Relaxed structures from a DFT study of Hf(NH3)F3 adsorbed on Hf/N-terminated HfN(100)

They can include metastable forms and reference structures, such as a clean host or a free molecule. Learned potentials proposed many of the starting structures, and made any amorphous part.

A slab (F3H3Hf41N41), relaxed in rev-vdW-DF2 with the first 40 atoms held:
88
Lattice="10.1277 0 0 0 10.1277 0 0 0 25" pbc="T T F"
N 0.01 0 6
Hf 5.074 0 6
N 3.048 1.013 6
Hf 8.112 1.013 6
Hf 1.023 2.026 6
N 6.087 2.026 6
Hf 4.061 3.038 6
N 9.125 3.038 6
N 2.035 4.051 6
Hf 7.099 4.051 6
Hf 0.01 5.064 6
N 5.074 5.064 6
Hf 3.048 6.077 6
N 8.112 6.077 6
N 1.023 7.089 6
Hf 6.087 7.089 6
N 4.061 8.102 6
Hf 9.125 8.102 6
Hf 2.035 9.115 6
N 7.099 9.115 6
Hf 0.01 0 8.265
N 5.074 0 8.265
Hf 3.048 1.013 8.265
N 8.112 1.013 8.265
N 1.023 2.026 8.265
Hf 6.087 2.026 8.265
N 4.061 3.038 8.265
Hf 9.125 3.038 8.265
Hf 2.035 4.051 8.265
N 7.099 4.051 8.265
N 0.01 5.064 8.265
Hf 5.074 5.064 8.265
N 3.048 6.077 8.265
Hf 8.112 6.077 8.265
Hf 1.023 7.089 8.265
N 6.087 7.089 8.265
Hf 4.061 8.102 8.265
N 9.125 8.102 8.265
N 2.035 9.115 8.265
Hf 7.099 9.115 8.265
Hf 8.118 1.026 10.525
Hf 1.016 2.051 10.525
Hf 4.052 3.045 10.517
Hf 7.123 4.065 10.528
Hf 3.025 6.072 10.525
Hf 6.098 7.082 10.521
Hf 9.126 8.075 10.528
Hf 2.026 9.104 10.529
Hf 5.071 10.125 10.516
N 0.007 0.003 10.553
N 3.044 1.012 10.55
N 6.084 2.029 10.554
N 9.123 3.036 10.558
N 2.037 4.054 10.562
Hf 0.003 5.067 10.617
N 5.073 5.063 10.56
N 8.12 6.072 10.564
N 1.02 7.093 10.559
N 4.06 8.096 10.552
N 7.103 9.117 10.564
Hf 0.008 0.004 12.694
Hf 3.047 0.997 12.695
Hf 6.07 2.025 12.698
Hf 5.075 5.068 12.706
Hf 4.071 8.103 12.698
Hf 7.095 9.129 12.716
N 5.07 -0.001 12.845
N 8.099 1.002 12.841
N 1.023 2.018 12.813
N 4.067 3.031 12.836
Hf 9.078 2.988 12.792
Hf 2.095 4.02 12.799
N 7.073 4.034 12.801
N 3.056 6.085 12.812
Hf 8.041 6.115 12.82
Hf 1.036 7.159 12.793
N 9.12 8.133 12.803
N 2.04 9.133 12.844
N 0.035 5.053 12.861
N 6.063 7.103 12.852
F 1.759 4.191 14.919
Hf 9.966 5.149 14.983
F 9.184 3.248 15.061
F 0.889 6.916 15.061
H 7.951 6.162 16.207
N 8.716 5.777 16.814
H 8.316 5.041 17.408
H 9.069 6.536 17.409

A slab (F3H3Hf41N41), relaxed in rev-vdW-DF2 with the first 40 atoms held:
88
Lattice="10.1277 0 0 0 10.1277 0 0 0 25" pbc="T T F"
N 0.01 0 6
Hf 5.074 0 6
N 3.048 1.013 6
Hf 8.112 1.013 6
Hf 1.023 2.026 6
N 6.087 2.026 6
Hf 4.061 3.038 6
N 9.125 3.038 6
N 2.035 4.051 6
Hf 7.099 4.051 6
Hf 0.01 5.064 6
N 5.074 5.064 6
Hf 3.048 6.077 6
N 8.112 6.077 6
N 1.023 7.089 6
Hf 6.087 7.089 6
N 4.061 8.102 6
Hf 9.125 8.102 6
Hf 2.035 9.115 6
N 7.099 9.115 6
Hf 0.01 0 8.265
N 5.074 0 8.265
Hf 3.048 1.013 8.265
N 8.112 1.013 8.265
N 1.023 2.026 8.265
Hf 6.087 2.026 8.265
N 4.061 3.038 8.265
Hf 9.125 3.038 8.265
Hf 2.035 4.051 8.265
N 7.099 4.051 8.265
N 0.01 5.064 8.265
Hf 5.074 5.064 8.265
N 3.048 6.077 8.265
Hf 8.112 6.077 8.265
Hf 1.023 7.089 8.265
N 6.087 7.089 8.265
Hf 4.061 8.102 8.265
N 9.125 8.102 8.265
N 2.035 9.115 8.265
Hf 7.099 9.115 8.265
Hf 8.123 1.005 10.521
Hf 1.023 1.999 10.528
Hf 4.052 3.028 10.529
Hf 7.096 4.048 10.516
Hf 0.016 5.077 10.525
Hf 3.042 6.102 10.525
Hf 6.077 7.096 10.517
Hf 9.148 8.116 10.528
Hf 5.051 10.123 10.525
N 3.046 1.016 10.559
N 6.085 2.019 10.552
N 9.129 3.041 10.564
N 2.032 4.054 10.553
N 5.069 5.063 10.55
N 8.11 6.08 10.554
N 1.021 7.087 10.558
N 4.062 8.105 10.562
Hf 2.028 9.118 10.617
N 7.098 9.114 10.56
N 0.018 10.123 10.563
Hf 6.097 2.026 12.698
Hf 9.12 3.052 12.716
Hf 2.033 4.055 12.694
Hf 5.073 5.048 12.695
Hf 8.095 6.077 12.698
Hf 7.1 9.119 12.706
N 5.081 0.008 12.812
Hf 10.066 0.038 12.819
Hf 3.061 1.083 12.793
N 1.018 2.057 12.803
N 4.065 3.056 12.844
N 7.095 4.05 12.845
N 10.124 5.053 12.841
N 3.048 6.07 12.813
Hf 0.976 7.039 12.792
N 6.092 7.082 12.835
Hf 4.12 8.071 12.799
N 9.098 8.085 12.801
N 8.088 1.027 12.852
N 2.061 9.104 12.861
F 3.784 8.243 14.919
Hf 1.863 9.201 14.983
F 2.915 0.84 15.062
F 1.081 7.3 15.06
H 9.972 0.097 16.198
N 0.602 9.829 16.806
H 0.955 0.452 17.411
H 0.193 9.09 17.391
